Relaxed surfaces of Ho3Na2Ir4Si6Sn4 (P4/mbm)

Miller indices refer to the conventional cell with roughly a = 12.8 Å, c = 4.5 Å. A slab's termination, or an adsorbate's site, needn't be the most stable one. Unless it was free, the lattice is the bulk crystal's, which may come from another functional.

A (001) slab (18 Ho, 24 Ir, 12 Na, 36 Si and 24 Sn atoms), relaxed in PBEsol with the first 38 atoms held:
114
Lattice="12.5743 0 0 0 12.5743 0 0 0 27.1008" pbc="T T F"
Sn 2.12 0.256 12.374
Na 4.975 1.312 12.374
Sn 12.318 2.12 12.374
Ho 8.497 2.21 12.374
Ho 2.21 4.077 12.374
Sn 6.031 4.167 12.374
Na 11.262 4.975 12.374
Sn 8.408 6.031 12.374
Sn 4.167 6.543 12.374
Na 1.312 7.599 12.374
Sn 6.543 8.408 12.374
Ho 10.364 8.497 12.374
Ho 4.077 10.364 12.374
Sn 0.256 10.454 12.374
Na 7.599 11.262 12.374
Sn 10.454 12.318 12.374
Ho 0 0 14.726
Ir 9.442 0.267 14.726
Si 7.158 0.871 14.726
Si 2.492 2.112 14.726
Si 10.462 2.492 14.726
Ir 0.267 3.133 14.726
Ir 6.554 3.154 14.726
Si 4.175 3.796 14.726
Si 8.779 4.175 14.726
Si 0.871 5.416 14.726
Ir 3.154 6.02 14.726
Ho 6.287 6.287 14.726
Ir 9.42 6.554 14.726
Si 11.704 7.158 14.726
Si 3.796 8.399 14.726
Si 8.399 8.779 14.726
Ir 6.02 9.42 14.726
Ir 12.307 9.442 14.726
Si 2.112 10.083 14.726
Si 10.083 10.462 14.726
Si 5.416 11.704 14.726
Ir 3.133 12.307 14.726
Sn 2.119 0.235 7.481
Sn 12.339 2.119 7.481
Sn 6.052 4.168 7.481
Sn 8.406 6.052 7.481
Sn 4.168 6.523 7.481
Sn 6.523 8.406 7.481
Sn 0.235 10.455 7.481
Sn 10.455 12.339 7.481
Ho 8.54 2.252 7.996
Ho 2.252 4.035 7.996
Ho 10.322 8.54 7.996
Ho 4.035 10.322 7.996
Na 4.919 1.368 8.097
Na 11.206 4.919 8.097
Na 1.368 7.655 8.097
Na 7.655 11.206 8.097
Ho 0 0 10.011
Ir 9.466 0.293 9.997
Ir 0.293 3.108 9.997
Ir 6.58 3.179 9.997
Ir 3.179 5.994 9.997
Ho 6.287 6.287 10.011
Ir 9.395 6.58 9.997
Ir 5.994 9.395 9.997
Ir 12.281 9.466 9.997
Ir 3.108 12.281 9.997
Si 7.151 0.864 10.124
Si 2.508 2.054 10.052
Si 10.521 2.508 10.052
Si 4.234 3.779 10.052
Si 8.795 4.234 10.052
Si 0.864 5.423 10.124
Si 11.71 7.151 10.124
Si 3.779 8.341 10.052
Si 8.341 8.795 10.052
Si 2.054 10.066 10.052
Si 10.066 10.521 10.052
Si 5.423 11.71 10.124
Sn 2.14 0.433 17.042
Sn 12.141 2.14 17.042
Sn 5.854 4.147 17.042
Sn 8.427 5.854 17.042
Sn 4.147 6.72 17.042
Sn 6.72 8.427 17.042
Sn 0.433 10.434 17.042
Sn 10.434 12.141 17.042
Ho 8.576 2.289 17.088
Ho 2.289 3.999 17.088
Ho 10.286 8.576 17.088
Ho 3.999 10.286 17.088
Na 5.092 1.195 17.684
Na 11.379 5.092 17.684
Na 1.195 7.482 17.684
Na 7.482 11.379 17.684
Ir 9.629 0.349 19.387
Ir 0.349 2.945 19.387
Ir 6.636 3.342 19.387
Ir 3.342 5.938 19.387
Ir 9.233 6.636 19.387
Ir 5.938 9.233 19.387
Ir 12.225 9.629 19.387
Ir 2.945 12.225 19.387
Ho 0 0 19.574
Si 2.5 1.998 19.551
Si 10.576 2.5 19.551
Si 4.289 3.788 19.551
Si 8.787 4.289 19.551
Ho 6.287 6.287 19.574
Si 3.788 8.285 19.551
Si 8.285 8.787 19.551
Si 1.998 10.075 19.551
Si 10.075 10.576 19.551
Si 7.765 1.478 19.899
Si 1.478 4.809 19.899
Si 11.097 7.765 19.899
Si 4.809 11.097 19.899

A (311) slab (24 Ho, 32 Ir, 16 Na, 48 Si and 32 Sn atoms), relaxed in PBEsol with the first 54 atoms held:
152
Lattice="13.4255 0 0 -4.9452 18.2437 0 0 0 27.462" pbc="T T F"
Ir 7.174 1.434 11.947
Na 4.779 17.461 12.018
Si 9.313 2.43 12.061
Ir 2.342 5.739 12.087
Si 4.853 13.95 12.106
Sn 1.43 1.689 12.205
Ir 7.082 14.996 12.216
Si 0.258 4.471 12.289
Ho 7.235 4.61 12.286
Si 6.147 7.489 12.313
Ir -2.011 10.188 12.334
Ho -0.302 7.493 12.452
Si 1.759 11.994 12.482
Sn 5.67 10.458 12.576
Na 2.997 9.006 12.652
Si -2.683 16.445 12.679
Si 4.57 5.901 13.126
Sn 9.642 11.888 13.229
Na -1.11 13.341 13.153
Si 0.128 10.352 13.323
Ho 2.189 14.854 13.353
Ir 3.898 12.158 13.471
Si 9.165 14.858 13.492
Ho 8.078 17.737 13.519
Si 1.629 17.875 13.516
Sn 5.402 2.413 13.6
Ir 8.23 7.35 13.589
Si 10.944 1.672 13.744
Si 10.459 8.396 13.7
Ir -0.455 16.607 13.718
Na 10.534 4.885 13.787
Ir -0.342 2.668 13.858
Sn 5.768 15.762 14.341
Sn 3.176 0.525 14.377
Ho 2.592 3.647 14.421
Ho 6.832 12.769 14.421
Sn 2.007 6.77 14.465
Sn 7.896 9.777 14.501
Ir 5.526 4.627 14.984
Na 8.075 2.41 15.055
Si 7.665 5.623 15.098
Ir 0.693 8.931 15.124
Si 3.205 17.143 15.142
Sn -0.218 4.882 15.242
Si -1.39 7.663 15.326
Ho 5.586 7.802 15.323
Si 4.498 10.681 15.35
Ir 5.434 18.189 15.253
Ir 9.766 13.381 15.371
Ho -1.951 10.685 15.488
Si 0.11 15.187 15.519
Sn 4.022 13.651 15.613
Si 0.613 1.394 15.716
Na 1.348 12.198 15.689
Sn 5.168 0.485 7.874
Na 13.057 0.643 7.975
Sn 9.304 9.349 8.007
Sn 0.602 12.544 8.005
Si -3.317 12.965 7.978
Ir -1.543 14.281 8.09
Sn 11.907 3.929 8.335
Ho 1.188 15.625 8.407
Ho 10.075 6.37 8.486
Sn -1.853 16.752 8.894
Na 6.102 14.41 8.963
Ir 4.033 2.439 9.214
Ir 8.77 11.618 9.195
Ir 3.813 16.499 9.18
Ho 9.017 1.706 9.305
Sn 7.263 7.303 9.276
Si 5.9 17.457 9.28
Si 7.776 4.479 9.422
Na 4.515 6.008 9.442
Ir -0.477 6.634 9.391
Si 6.489 10.801 9.418
Si 2.067 1.314 9.493
Ho 1.352 4.208 9.659
Si 3.277 8.738 9.872
Si 6.269 2.705 10.039
Sn -2.082 8.635 10.093
Na 0.543 10.232 10.139
Si -1.023 13.235 10.074
Si 1.667 7.077 10.229
Sn 1.936 17.773 10.273
Ir 5.522 8.899 10.433
Ho 3.71 11.689 10.367
Si 3.298 14.676 10.446
Ir 9.892 4.104 10.491
Ho -3.638 14.663 10.501
Si -2.712 11.615 10.55
Ir 1.292 13.413 10.658
Si 7.629 16.756 10.724
Ir -3.602 17.671 10.716
Si 12.023 5.094 10.788
Na 12.104 1.862 10.881
Sn 7.437 12.616 11.257
Sn -0.142 15.623 11.276
Ho 4.226 0.512 11.386
Sn 3.916 3.77 11.429
Sn 9.518 6.588 11.449
Ho 8.495 9.53 11.397
Na -2.714 16.431 15.988
Si 2.881 9.13 16.194
Si -1.501 13.581 16.33
Sn 7.984 15.079 16.301
Ho 11.412 2.631 16.493
Si 5.007 2.815 16.478
Ir 2.22 15.416 16.488
Ho 0.627 18.021 16.494
Ir 6.6 10.606 16.617
Si 7.491 18.053 16.573
Ir 2.887 1.576 16.734
Si 9.327 4.853 16.683
Sn 3.746 5.6 16.679
Na 8.969 8.002 16.697
Si 8.902 11.517 16.7
Ir 11.462 5.927 16.972
Sn 1.257 3.503 17.339
Ho 5.183 15.943 17.441
Sn 9.043 0.624 17.573
Ho 0.85 6.817 17.623
Sn 0.193 9.781 17.626
Si 5.874 8.918 17.96
Ir -0.92 12.153 18.034
Na 6.512 5.397 18.057
Ir 3.847 7.932 18.057
Sn 6.884 12.749 18.136
Si 6.594 2.251 18.19
Ir 8.765 3.211 18.218
Si -2.811 10.796 18.245
Ho 4.133 11.311 18.174
Si 2.823 13.905 18.196
Ho -3.503 13.756 18.424
Ir 8.183 16.642 18.425
Si 3.493 0.179 18.548
Sn -2.093 8.17 18.62
Si -0.899 4.428 18.729
Si 1.313 12.073 18.764
Na -0.194 15.089 18.806
Si -2.965 16.653 18.925
Sn 2.586 16.664 19.01
Ho 3.803 3.054 19.066
Ir 5.689 0.366 19.186
Si 10.838 2.725 19.314
Ir 4.897 14.066 19.297
Sn 11.328 0.128 19.397
Na 0.747 1.196 19.409
Ho 10.024 5.431 19.399
Si 3.24 6.068 19.381
Ir 1.326 4.814 19.537
Si 7.056 15.005 19.598
Sn 2.172 9.265 19.729

A (221) slab (24 Ho, 32 Ir, 16 Na, 48 Si and 32 Sn atoms), relaxed in PBEsol with the first 56 atoms held:
152
Lattice="15.7046 0 0 5.6367 14.6582 0 0 0 28.2645" pbc="T T F"
Sn 8.864 4.049 11.953
Ho 5.394 9.098 11.951
Sn 17.632 14.149 11.953
Si 5.255 3.934 12.16
Si 2.913 7.394 12.19
Si 16.229 10.821 12.16
Ir 7.036 2.374 12.779
Ir 14.888 2.356 12.768
Ir 12.576 5.722 12.768
Ir 15.412 13.044 12.779
Ho 4.071 1.194 12.911
Na 1.857 4.417 12.911
Na 15.46 7.477 12.911
Ho 13.247 10.7 12.911
Ir 10.282 9.52 13.043
Ir 7.542 13.509 13.043
Ir 4.741 6.173 13.054
Ir 18.134 9.539 13.054
Si 14.405 4.501 13.632
Si 1.089 1.073 13.661
Si 12.063 7.96 13.661
Ho 11.923 2.796 13.87
Sn 8.454 7.845 13.869
Sn 5.323 12.404 13.869
Sn 13.898 0.358 14.132
Sn 10.356 5.514 14.132
Si 10.289 0.229 14.332
Si 8.941 2.192 14.332
Na 12.528 13.998 14.26
Ho 7.25 4.979 14.526
Si 10.765 11.293 14.526
Ho 17.92 12.308 14.526
Si 9.371 13.323 14.526
Si 5.558 7.767 14.721
Si 4.211 9.729 14.721
Na 7.608 10.619 14.793
Sn 4.143 4.445 14.921
Sn 16.306 9.6 14.921
Sn 6.045 2.114 15.184
Ho 18.281 7.163 15.183
Sn 14.813 12.213 15.184
Si 2.436 1.999 15.392
Si 15.799 5.458 15.421
Si 13.411 8.886 15.392
Ir 4.217 0.438 16.01
Ir 12.07 0.42 15.999
Ir 9.758 3.786 15.999
Ir 12.594 11.108 16.01
Na 14.743 2.482 16.142
Na 12.642 5.541 16.142
Ho 10.428 8.764 16.142
Ho 6.889 13.917 16.142
Ir 1.923 4.237 16.285
Ir 7.463 7.584 16.274
Ir 15.316 7.603 16.285
Ir 4.724 11.573 16.274
Na 12.251 2.961 7.931
Sn 15.439 10.173 7.996
Si 15.986 4.057 8.091
Si 14.456 5.963 8.168
Sn 9.758 8.389 8.223
Ho 12.743 8.788 8.167
Sn 6.482 13.473 8.215
Ho 2.304 1.649 8.335
Sn 14.858 1.406 8.413
Sn 11.65 5.896 8.422
Na 13.067 14.311 8.388
Si 10.647 0.529 8.54
Si 9.301 2.339 8.493
Si 9.872 13.652 8.546
Si 11.229 11.679 8.587
Ho 8.317 11.063 8.907
Si 5.885 9.428 9.15
Si 19.046 12.767 9.21
Si 8.064 5.776 9.256
Ir 15.322 7.756 9.437
Na 18.129 9.345 9.514
Ir 12.72 0.335 9.553
Ir 9.89 4.316 9.561
Na 4.492 6.13 9.634
Ir 1.96 4.249 9.722
Ir 13.234 11.402 9.736
Ir 5.346 11.569 9.743
Ir 4.74 0.871 9.833
Ho 6.817 3.002 9.797
Ir 7.642 8.101 9.767
Ho 16.062 12.58 9.773
Si 17.129 6.481 10.2
Si 3.923 3.082 10.363
Sn 11.184 9.819 10.584
Si 14.815 9.79 10.57
Sn 8.149 14.226 10.605
Ho 14.753 4.686 10.788
Sn 13.129 7.356 10.813
Sn 0.951 2.194 10.909
Si 13.129 2.159 11.09
Si 11.777 4.132 11.088
Si 6.558 0.553 11.328
Na 9.583 1.185 11.317
Ho 10.089 6.947 11.282
Si 13.586 13.189 11.258
Ho 20.775 14.208 11.296
Si 8.359 9.667 11.523
Si 7.04 11.645 11.518
Sn 19.103 11.491 11.616
Sn 6.934 6.384 11.681
Na 10.426 12.542 11.693
Si 19.66 13.885 16.727
Si 11.584 2.564 16.798
Si 9.315 6.025 16.774
Ho 9.159 0.897 17.011
Sn 5.277 6.368 17.008
Sn 18.585 9.894 17.053
Si 6.179 0.337 17.42
Sn 7.564 3.729 17.416
Na 9.769 12.108 17.378
Sn 16.829 13.071 17.416
Si 13.156 12.972 17.494
Ho 15.206 10.382 17.728
Ho 4.491 3.142 17.772
Si 7.902 9.335 17.788
Si 6.532 11.373 17.787
Si 2.755 5.791 17.857
Si 17.047 7.774 17.895
Ho 15.5 5.209 18.349
Sn 1.56 2.533 18.443
Sn 13.64 7.795 18.426
Si 15.224 0.21 18.541
Si 12.939 3.494 18.478
Si 10.66 6.756 18.595
Sn 12.062 10.354 18.581
Sn 3.469 0.196 18.659
Ir 9.872 8.912 18.891
Ir 6.892 13.375 18.868
Ho 7.627 6.639 19.005
Ho 19.643 12.111 18.958
Ir 6.892 1.846 19.196
Ir 14.806 2.382 19.175
Ir 12.545 5.609 19.215
Ir 14.856 13.164 19.24
Na 12.109 0.69 19.445
Ir 4.601 5.576 19.376
Ir 17.477 9.59 19.394
Na 10.015 3.721 19.468
Na 4.735 8.674 19.552
Si 8.783 0.687 19.841
Si 16.767 11.787 19.826
Si 6.258 4.029 19.934
Ho 12.008 13.887 20.033
Sn 17.917 6.783 20.388
Sn 15.377 8.671 20.752
Sn 13.771 11.265 20.788

A (201) slab (18 Ho, 24 Ir, 12 Na, 36 Si and 24 Sn atoms), relaxed in PBEsol:
114
Lattice="12.5743 0 0 0 15.7046 0 0 0 26.6399" pbc="T T F"
Sn 11.377 7.037 7.485
Ho 6.204 10.555 7.954
Sn 6.691 14.242 7.974
Si 1.425 9.332 8.235
Ir 3.355 10.45 8.248
Ho 8.423 6.56 8.492
Ho 10.342 14.429 8.528
Si 4.615 2.004 8.572
Sn 1.475 5.437 8.68
Na 1.464 13.577 8.887
Na 4.79 5.527 8.98
Sn 10.486 4.28 9.129
Si 10.251 1.497 9.191
Ir 2.742 3.142 9.163
Si 4.322 8.602 9.182
Si 8.742 9.324 9.252
Sn 4.425 12.613 9.287
Si 2.022 0.923 9.429
Sn 8.576 12.045 9.378
Ir 0.362 7.815 9.508
Ir 5.937 0.505 9.647
Ir 12.3 0.359 9.659
Ir 6.571 8.267 9.669
Si 8.358 0.011 9.952
Si 10.523 7.685 10.011
Na 7.622 3.32 10.269
Si 2.618 7.365 10.349
Si 3.838 15.292 10.306
Sn 0.251 2.864 10.416
Na 11.302 11.154 10.509
Ho 2.421 10.426 10.906
Sn 6.26 10.604 10.898
Si 7.043 6.367 11.029
Si 11.809 14.221 10.991
Ir 9.382 5.823 11.128
Ir 9.45 13.745 11.293
Ho 4.113 2.414 11.366
Ir 3.034 5.184 11.435
Ho 6.421 13.7 11.528
Ho 12.45 5.649 11.559
Ir 3.288 13.289 11.586
Si 0.994 12.801 11.947
Ho 10.344 0.985 12.022
Si 5.356 4.945 12.029
Sn 12.378 8.692 11.979
Sn 6.788 1.048 12.074
Ho 8.641 8.763 12.095
Si 9.998 3.876 12.349
Na 1.211 0.39 12.521
Na 5.093 8.28 12.615
Si 8.878 11.817 12.645
Si 2.037 3.605 12.999
Sn 2.256 7.221 13.033
Si 4.289 11.526 12.973
Ir 12.248 3.06 13.064
Sn 4.093 15.289 13.128
Ir 0.406 10.903 13.242
Ir 6.693 11.041 13.398
Sn 10.381 6.655 13.511
Si 8.324 2.634 13.641
Ir 5.961 3.18 13.576
Sn 8.543 14.723 13.607
Si 10.576 10.418 13.667
Si 2.591 10.127 13.995
Na 11.38 13.664 14.025
Na 7.499 5.85 14.119
Si 3.711 2.363 14.291
Ho 2.354 13.181 14.545
Si 11.643 1.295 14.61
Sn 0.501 5.191 14.565
Ho 4.057 5.254 14.618
Si 7.281 9.143 14.693
Sn 6.09 13.252 14.661
Ho 6.163 0.591 15.081
Ho 0.134 8.244 15.112
Ir 9.575 8.655 15.053
Ir 9.321 1.055 15.205
Ho 10.401 3.825 15.274
Ir 3.163 8.199 15.346
Ir 3.095 0.417 15.512
Si 5.522 7.723 15.649
Si 0.756 15.577 15.611
Sn 12.547 11.34 15.742
Ho 8.708 11.518 15.734
Na 5.015 10.79 16.131
Sn 6.538 3.376 16.223
Si 10.125 6.652 16.334
Si 8.905 14.579 16.291
Na 1.334 2.919 16.37
Si 4.236 14.259 16.629
Si 2.071 6.229 16.688
Ir 12.224 5.735 16.993
Ir 6.013 5.88 16.98
Ir 0.284 13.677 16.97
Ir 6.649 14.129 17.132
Si 8.31 5.316 17.211
Sn 2.289 9.899 17.262
Si 3.964 4.742 17.449
Sn 10.712 9.331 17.353
Si 2.454 12.62 17.388
Sn 4.199 1.959 17.51
Ir 9.029 3.097 17.476
Si 10.609 13.342 17.458
Na 11.077 0.712 17.66
Na 7.752 8.367 17.753
Sn 7.762 0.803 17.96
Si 10.902 4.235 18.068
Ho 4.055 7.515 18.112
Ho 2.136 15.384 18.148
Ir 9.642 11.494 18.392
Si 7.712 12.612 18.405
Sn 0.404 7.702 18.666
Ho 12.491 11.389 18.686
Sn 5.09 14.907 19.155

A (201) slab (30 Ho, 40 Ir, 20 Na, 60 Si and 40 Sn atoms), relaxed in PBEsol:
190
Lattice="12.5743 0 0 0 15.7046 0 0 0 34.1731" pbc="T T F"
Sn 11.32 6.913 7.506
Ho 6.145 10.476 7.905
Sn 6.609 14.243 7.953
Si 1.419 9.272 8.204
Ir 3.325 10.422 8.242
Ho 8.376 6.509 8.525
Ho 10.323 14.471 8.524
Si 4.604 2.011 8.59
Sn 1.43 5.405 8.642
Na 1.411 13.597 8.899
Na 4.769 5.499 8.974
Ir 2.717 3.13 9.175
Sn 10.477 4.266 9.224
Si 4.261 8.556 9.187
Sn 8.545 12.031 9.238
Sn 4.366 12.618 9.217
Si 10.225 1.508 9.269
Si 8.677 9.289 9.252
Si 1.997 0.909 9.422
Ir 0.315 7.792 9.477
Ir 12.279 0.365 9.697
Ir 5.926 0.504 9.661
Ir 6.514 8.218 9.674
Si 8.349 0.063 10.005
Si 10.475 7.663 10.023
Si 2.556 7.326 10.343
Si 3.822 15.263 10.266
Sn 0.272 2.847 10.525
Na 7.64 3.332 10.451
Na 11.227 11.181 10.529
Sn 6.221 10.585 10.828
Ho 2.383 10.455 10.885
Si 11.757 14.237 11.025
Si 7.025 6.344 11.06
Ir 9.369 5.815 11.206
Ir 9.394 13.73 11.181
Ho 4.06 2.358 11.38
Ir 2.973 5.116 11.388
Ho 6.401 13.656 11.408
Ho 12.413 5.671 11.541
Ir 3.251 13.29 11.565
Sn 12.397 8.713 11.935
Si 5.265 4.943 12.044
Si 0.969 12.84 11.983
Sn 6.746 1.004 12.13
Ho 10.387 1.027 12.126
Ho 8.593 8.771 12.109
Na 1.27 0.366 12.589
Si 10.037 3.969 12.625
Na 5.033 8.29 12.622
Si 8.828 11.827 12.598
Si 4.255 11.553 12.953
Si 2.045 3.655 13.068
Sn 2.225 7.103 13.051
Ir 12.276 3.098 13.171
Ir 0.341 10.928 13.23
Sn 4.2 15.163 13.185
Ir 6.631 11.033 13.319
Ir 6.003 3.176 13.476
Sn 10.375 6.672 13.542
Sn 8.517 14.646 13.522
Si 10.508 10.487 13.68
Si 8.405 2.645 13.757
Si 2.56 10.16 13.919
Na 7.516 6.014 14.152
Na 11.357 13.863 14.155
Si 3.768 2.426 14.264
Sn 0.324 5.267 14.579
Sn 6.071 13.253 14.589
Si 11.769 1.342 14.708
Si 7.187 9.201 14.704
Ho 2.287 13.154 14.667
Ho 4.118 5.29 14.796
Ho 0.053 8.367 15.02
Ir 9.477 8.667 14.979
Ir 9.46 0.857 15.071
Ho 6.34 0.634 15.245
Ir 3.164 8.189 15.248
Ir 3.191 0.378 15.439
Ho 10.379 3.787 15.737
Si 5.452 7.799 15.748
Sn 12.435 11.519 15.744
Ho 8.548 11.68 15.718
Si 0.897 15.612 15.753
Sn 6.625 3.738 15.951
Na 5.039 10.95 16.306
Na 1.362 3.064 16.389
Si 10.107 6.738 16.391
Si 8.839 14.629 16.457
Si 2.136 6.497 16.722
Si 4.24 14.308 16.739
Sn 2.211 10.036 16.853
Sn 4.225 2.207 17.04
Ir 12.322 5.899 17.032
Ir 6.035 5.977 17.141
Sn 10.512 9.669 17.133
Ir 0.32 13.736 17.077
Ir 6.607 13.845 17.096
Sn 8.498 1.84 17.32
Si 10.527 13.272 17.434
Si 8.423 5.379 17.451
Si 2.552 12.952 17.716
Si 3.82 5.138 17.782
Na 7.649 8.813 17.785
Na 11.326 0.926 17.867
Sn 0.338 8.138 18.223
Sn 6.148 0.357 18.43
Si 11.739 4.077 18.425
Ho 4.092 8.089 18.436
Si 7.184 11.969 18.42
Ho 2.26 0.196 18.455
Ir 9.478 11.498 18.734
Ir 9.451 3.688 18.925
Ho 0.053 11.242 18.928
Ir 3.172 11.019 19.102
Ir 3.19 3.209 19.194
Ho 6.341 3.509 19.153
Ho 10.405 6.586 19.377
Si 0.9 2.675 19.469
Si 5.482 10.534 19.465
Ho 8.575 14.427 19.506
Sn 6.611 6.609 19.594
Sn 12.358 14.328 19.584
Si 10.055 9.451 19.909
Na 1.229 5.862 20.021
Na 5.07 13.718 20.018
Si 8.847 1.716 20.254
Si 2.118 9.232 20.416
Si 4.221 1.389 20.493
Sn 4.088 5.204 20.631
Ir 12.29 8.7 20.697
Sn 2.23 12.935 20.651
Ir 0.344 0.843 20.854
Ir 6.628 0.949 20.943
Ir 5.989 8.778 21.002
Sn 10.487 12.418 20.988
Sn 8.512 4.773 21.122
Si 8.333 8.221 21.105
Si 10.542 0.323 21.22
Si 3.75 7.907 21.548
Si 2.541 0.049 21.575
Na 11.32 3.586 21.551
Na 7.557 11.51 21.585
Ho 4.1 10.849 22.047
Sn 0.459 10.872 22.043
Ho 2.306 3.105 22.064
Si 11.552 6.934 22.129
Sn 6.11 3.164 22.238
Si 7.256 14.741 22.19
Ho 6.126 6.205 22.632
Ir 9.538 14.291 22.608
Ir 9.26 6.761 22.785
Ho 10.348 9.518 22.793
Ho 0.114 13.925 22.765
Ir 3.082 6.061 22.967
Ir 3.107 13.85 22.992
Si 0.738 5.532 23.113
Si 5.47 13.343 23.148
Sn 12.508 1.291 23.345
Ho 8.67 1.422 23.288
Na 4.939 0.695 23.644
Sn 6.559 9.029 23.648
Na 1.352 8.545 23.722
Si 8.843 4.55 23.83
Si 10.109 12.318 23.907
Si 4.188 4.213 24.15
Si 2.062 11.813 24.168
Ir 0.227 3.658 24.499
Ir 12.213 11.372 24.512
Ir 5.991 11.511 24.476
Ir 6.603 4.084 24.696
Si 8.284 10.967 24.751
Si 2.39 2.587 24.921
Sn 4.19 7.61 24.949
Si 3.938 10.369 24.905
Sn 2.258 15.55 24.935
Si 10.548 3.32 24.986
Ir 9.004 8.746 24.999
Sn 10.653 14.963 24.957
Na 11.056 6.377 25.199
Na 7.698 13.983 25.274
Sn 7.717 6.471 25.531
Ho 2.089 5.367 25.648
Si 10.891 9.865 25.583
Ho 4.036 13.11 25.649
Ir 9.612 1.454 25.931
Si 7.706 2.604 25.969
Sn 0.322 13.338 26.22
Ho 12.433 1.4 26.269
Sn 5.033 4.963 26.667

A (311) slab (24 Ho, 32 Ir, 16 Na, 48 Si and 32 Sn atoms), relaxed in PBEsol with the first 58 atoms held:
152
Lattice="13.4255 0 0 -4.9452 18.2437 0 0 0 27.6865" pbc="T T F"
Ho 2.592 3.647 11.609
Ho 6.832 12.769 11.609
Sn 2.007 6.77 11.653
Sn 7.896 9.777 11.688
Na 8.075 2.41 12.242
Ir 5.526 4.627 12.172
Si 7.665 5.623 12.286
Ir 0.693 8.931 12.311
Si 3.205 17.143 12.33
Sn -0.218 4.882 12.429
Ir 5.434 18.189 12.44
Si -1.39 7.663 12.513
Ho 5.586 7.802 12.51
Si 4.498 10.681 12.537
Ir 9.766 13.381 12.559
Ho -1.951 10.685 12.676
Si 0.11 15.187 12.706
Sn 4.022 13.651 12.8
Si 0.613 1.394 12.904
Na 1.348 12.198 12.876
Si 2.922 9.093 13.35
Na -2.758 16.533 13.378
Si -1.521 13.544 13.548
Sn 7.994 15.08 13.454
Ho 0.541 18.046 13.578
Ho 11.374 2.685 13.744
Si 4.925 2.824 13.741
Ir 2.249 15.35 13.695
Si 7.517 18.05 13.717
Sn 3.754 5.605 13.825
Ir 6.582 10.542 13.814
Ir 2.842 1.556 13.943
Si 8.81 11.588 13.924
Si 9.296 4.865 13.968
Na 8.885 8.077 14.012
Ir 11.435 5.86 14.082
Sn 9.065 0.711 14.566
Sn 1.528 3.717 14.601
Ho 0.943 6.84 14.645
Ho 5.183 15.962 14.645
Sn 0.359 9.962 14.689
Sn 6.247 12.969 14.725
Ir 3.877 7.819 15.209
Na 6.427 5.602 15.279
Si 6.016 8.815 15.323
Ir -0.955 12.123 15.348
Si 6.502 2.091 15.367
Ir 8.73 3.137 15.477
Sn -1.867 8.074 15.466
Ho 3.938 10.994 15.547
Si 10.387 10.855 15.55
Si 2.85 13.873 15.574
Ir 8.118 16.573 15.595
Si 3.407 0.135 15.743
Ho -3.599 13.877 15.713
Sn 2.373 16.843 15.837
Si -1.035 4.586 15.941
Na -0.3 15.39 15.913
Na 11.929 1.964 7.918
Ho -3.693 14.611 8.006
Sn -0.912 15.837 8.008
Sn 3.522 3.68 8.093
Ir 9.691 4.147 8.121
Si 7.858 16.742 8.136
Sn 7.523 12.508 8.235
Sn 1.729 16.975 8.232
Ir -3.376 17.458 8.22
Si 11.77 4.988 8.403
Sn 9.921 6.911 8.393
Ho 4.219 0.662 8.589
Ho 8.562 9.594 8.783
Na 4.714 17.493 9.123
Ir 7.127 1.269 9.202
Sn 1.457 1.693 9.237
Si 9.204 2.323 9.368
Ho 7.402 4.962 9.436
Ir 2.373 5.569 9.433
Ir 7.126 14.919 9.358
Sn 5.646 10.467 9.468
Si 0.312 4.505 9.596
Si 4.899 14.013 9.629
Ho -0.404 7.449 9.738
Si 6.123 7.681 9.664
Ir -2.076 9.965 9.698
Na 2.955 9.118 9.917
Si 1.711 11.936 10.08
Si -2.645 16.45 10.168
Si 4.583 5.906 10.276
Sn 9.737 11.994 10.266
Na -1.003 13.485 10.342
Sn 5.381 2.714 10.445
Si 0.111 10.278 10.465
Ho 2.168 14.896 10.586
Ir 8.262 7.339 10.745
Ir 3.948 12.105 10.65
Si 9.122 14.865 10.77
Ir -0.325 16.564 10.755
Ho 8.093 17.835 10.791
Si 1.608 17.982 10.811
Si 10.935 1.676 10.946
Si 10.423 8.265 10.92
Ir -0.3 2.625 10.987
Na 10.431 4.974 11.076
Sn 3.247 0.558 11.514
Sn 5.764 15.791 11.498
Na 0.458 1.353 16.158
Si 1.277 12.197 16.26
Si -3.132 16.788 16.464
Ho 3.82 2.947 16.669
Si 10.748 2.988 16.722
Ho 9.699 5.854 16.675
Si 3.319 5.992 16.676
Sn 6.234 18.046 16.703
Ir 5.548 0.354 16.797
Ir 1.138 4.824 16.922
Sn 2.048 8.635 16.92
Ir 4.88 13.804 16.866
Si 7.152 14.674 16.925
Na 7.288 11.194 16.984
Si 7.701 8.133 17.088
Ir 9.823 9.134 17.113
Ho 8.531 0.921 17.724
Sn 7.515 3.806 17.79
Ho -0.716 9.96 17.778
Sn -1.193 13.02 17.926
Sn 4.205 16.071 18.101
Ir 2.206 11.018 18.175
Si 4.209 12.082 18.19
Ir -2.683 15.322 18.182
Ir 7.011 6.302 18.284
Si 1.193 16.791 18.255
Na 4.896 8.596 18.413
Si 8.864 13.888 18.393
Ir 11.407 1.644 18.482
Si 4.842 5.361 18.451
Sn -1.023 5.525 18.534
Ho 1.944 13.858 18.513
Sn 9.865 11.363 18.643
Ho 8.377 16.809 18.592
Si 1.56 3.3 18.698
Si 10.805 7.788 18.833
Na 3.103 0.055 18.943
Si 0.226 1.412 19.07
Sn 5.764 1.852 19.094
Si -0.54 15.391 19.07
Ho 1.947 6.214 19.213
Ir 3.743 3.54 19.373
Sn 10.072 3.734 19.512
Si 8.974 6.29 19.496
Ir -0.381 7.949 19.582
Si 1.499 9.271 19.597
Na -0.613 3.387 21.023
